Relaxed surfaces of LuSBr (Pmmn)

Miller indices refer to the conventional cell with roughly a = 4.0 Å, b = 5.3 Å, c = 8.7 Å. A slab's termination, or an adsorbate's site, needn't be the most stable one. Unless it was free, the lattice is the bulk crystal's, which may come from another functional.

A (001) slab (4 Br, 4 Lu and 4 S atoms), relaxed in r2SCAN:
12
Lattice="3.9452 0 0 0 5.2652 0 0 0 29.7721" pbc="T T F"
Br 2.959 3.949 7.62
Lu 0.986 3.949 9.546
S 0.986 1.316 9.929
S 2.959 3.949 11.364
Lu 2.959 1.316 11.747
Br 0.986 1.316 13.673
Br 2.959 3.949 16.099
Lu 0.986 3.949 18.025
S 0.986 1.316 18.408
S 2.959 3.949 19.843
Lu 2.959 1.316 20.226
Br 0.986 1.316 22.152
